Relaxed structures from a DFT study of these cases:
- interstitial O in W5Si3 (I4/mcm)
- off-center O on Si's site in W5Si3 (I4/mcm)
- off-center O on W's site in W5Si3 (I4/mcm)

They can include metastable forms and reference structures, such as a clean host or a free molecule. Learned potentials proposed many of the starting structures, and made any amorphous part.

A periodic cell (OSi72W119), relaxed in r2SCAN:
192
Lattice="9.6167 9.6167 0 9.6167 -9.6167 0 0 9.6167 -14.8322" pbc="T T T"
W 8.893 2.163 -14.831
W 6.971 4.085 -14.831
W 12.27 5.534 -14.828
W 5.521 6.941 -14.82
W 15.141 6.952 -14.83
W 10.342 7.461 -14.828
Si 12.808 7.999 -14.826
W 2.132 10.33 -14.82
W 11.761 10.332 -14.83
Si 16.045 11.236 -14.824
W 8.902 11.757 -14.82
W 6.949 13.71 -14.82
W 12.325 15.1 -14.748
W 10.291 17.133 -14.748
W 9.605 14.414 -13.853
Si 9.591 0.052 -13.572
Si 4.86 4.782 -13.572
W 9.619 4.811 -13.586
Si 14.413 4.808 -13.593
W 4.8 9.608 -13.593
Si 9.617 9.605 -13.593
W 14.424 9.616 -13.598
Si 12.806 1.613 -12.359
W 16.576 5.535 -12.368
W 4.076 6.955 -12.355
W 13.698 6.957 -12.35
W 18.504 7.479 -12.371
Si 6.421 7.998 -12.359
Si 16.039 8.003 -12.382
W 2.146 8.885 -12.355
W 11.766 8.89 -12.35
W 7.463 10.342 -12.364
Si 12.811 11.23 -12.382
W 10.343 11.767 -12.368
W 5.533 12.271 -12.364
Si 8.01 12.818 -12.422
W 12.288 13.696 -12.371
Si 11.208 16.017 -12.401
W 7.461 0.735 -12.342
W 10.343 2.163 -12.342
W 5.543 2.653 -12.342
Si 8.007 3.199 -12.346
W 12.276 4.086 -12.35
W 6.971 5.535 -12.342
Si 11.229 6.421 -12.346
W 8.894 7.467 -12.35
W 9.61 14.419 -11.241
Si 9.617 0.005 -11.116
Si 4.813 4.809 -11.116
W 9.618 4.809 -11.094
Si 14.433 4.808 -11.126
W 4.806 9.614 -11.125
Si 9.617 9.624 -11.126
W 14.424 9.616 -11.124
W 10.339 -2.153 -9.901
W 7.465 -0.731 -9.891
W 11.767 0.728 -9.88
Si 6.423 1.614 -9.877
W 8.891 2.156 -9.87
W 4.077 2.657 -9.891
W 13.697 2.658 -9.888
Si 11.228 3.198 -9.869
W 6.964 4.083 -9.87
W 16.581 4.079 -9.897
W 2.656 5.53 -9.901
W 12.273 5.534 -9.879
Si 8.006 6.42 -9.869
Si 17.624 6.414 -9.933
W 5.536 6.958 -9.88
W 15.156 6.961 -9.889
W 10.343 7.464 -9.879
Si 3.192 8 -9.895
Si 12.811 8.002 -9.887
W 7.467 8.888 -9.888
W 11.77 10.348 -9.889
Si 6.421 11.229 -9.904
W 8.887 11.772 -9.897
Si 11.222 12.815 -9.933
Si 14.426 4.809 -8.658
W 4.806 9.615 -8.653
Si 9.617 9.618 -8.658
W 14.424 9.616 -8.652
W 9.62 14.429 -8.714
Si 9.615 0.001 -8.649
Si 4.809 4.807 -8.649
W 9.621 4.813 -8.597
W 8.892 -2.154 -7.43
Si 6.424 -1.614 -7.419
W 11.764 -0.727 -7.418
W 7.462 0.727 -7.417
Si 3.194 1.616 -7.419
Si 12.811 1.612 -7.405
W 10.342 2.153 -7.403
W 5.536 2.654 -7.417
W 15.152 2.656 -7.427
Si 8.009 3.201 -7.369
W 2.654 4.083 -7.43
W 12.27 4.076 -7.416
W 6.962 5.534 -7.403
W 16.583 5.536 -7.433
Si 1.612 6.421 -7.436
Si 11.23 6.421 -7.379
W 4.081 6.955 -7.418
W 13.703 6.96 -7.425
W 8.885 7.462 -7.416
Si 6.421 8.003 -7.405
W 11.768 8.894 -7.425
W 7.464 10.344 -7.427
W 10.345 11.774 -7.433
Si 8.006 12.815 -7.443
W 9.618 -4.808 -6.214
W 4.807 -0.002 -6.18
Si 9.613 0 -6.179
W 14.424 -0.001 -6.18
Si 4.808 4.805 -6.179
Si 14.438 4.802 -6.192
Si 9.61 9.63 -6.192
W 9.615 4.806 -6.07
Si 8.004 -3.196 -4.954
W 10.34 -2.152 -4.953
Si 16.04 1.615 -4.953
Si 1.612 3.195 -4.954
W 16.583 4.084 -4.96
W 2.656 5.532 -4.953
W 12.297 5.535 -4.982
W 15.147 6.96 -4.952
W 10.344 7.489 -4.982
W 11.768 10.339 -4.952
W 8.892 11.774 -4.96
Si 12.809 -1.617 -4.945
W 7.463 -0.73 -4.946
W 11.766 0.727 -4.944
Si 6.411 1.602 -4.915
W 8.869 2.143 -4.946
W 4.078 2.655 -4.946
W 13.696 2.663 -4.938
Si 11.215 3.201 -4.897
W 6.952 4.06 -4.946
Si 8.009 6.407 -4.897
W 5.535 6.958 -4.944
Si 12.81 8.001 -4.945
W 7.471 8.888 -4.938
W 9.617 -4.809 -3.721
W 4.796 -0.012 -3.703
Si 9.61 -0.005 -3.711
W 14.426 0.001 -3.71
Si 4.804 4.802 -3.711
Si 14.447 4.809 -3.717
Si 9.618 9.639 -3.717
W 9.584 4.775 -3.517
Si 11.226 6.417 -2.722
W 6.961 -4.084 -2.475
Si 11.232 -3.194 -2.479
W 13.702 -2.663 -2.476
W 8.886 -2.154 -2.478
Si 6.416 -1.617 -2.467
W 11.762 -0.723 -2.476
W 7.466 0.746 -2.473
W 17.082 0.736 -2.473
Si 3.191 1.608 -2.467
Si 12.815 1.605 -2.461
W 0.724 2.152 -2.475
W 10.324 2.165 -2.487
W 5.554 2.658 -2.473
W 15.161 2.657 -2.473
Si 17.625 3.2 -2.476
W 2.654 4.078 -2.478
W 12.306 4.07 -2.519
W 6.974 5.515 -2.487
W 13.681 6.932 -2.463
W 8.878 7.498 -2.519
Si 6.413 8.006 -2.461
W 11.741 8.872 -2.463
Si 8.051 3.243 -2.226
W 9.622 -4.803 -1.237
W 4.799 -0.01 -1.233
Si 9.613 -0.013 -1.239
W 14.424 -0.001 -1.238
Si 4.795 4.805 -1.239
Si 14.428 4.798 -1.227
Si 9.607 9.619 -1.227
O 10.467 5.659 -0.696
Si 11.219 3.16 -0.188
Si 7.969 6.411 -0.188
Si 11.232 -6.426 0.001
Si 7.999 -3.193 0.001
Si 3.184 -1.625 -0.014
W 7.461 -0.725 -0.003
W 17.067 -0.714 0.001
Si 6.416 1.607 -0.013
W 13.712 2.642 0.001
W 4.083 2.653 -0.003
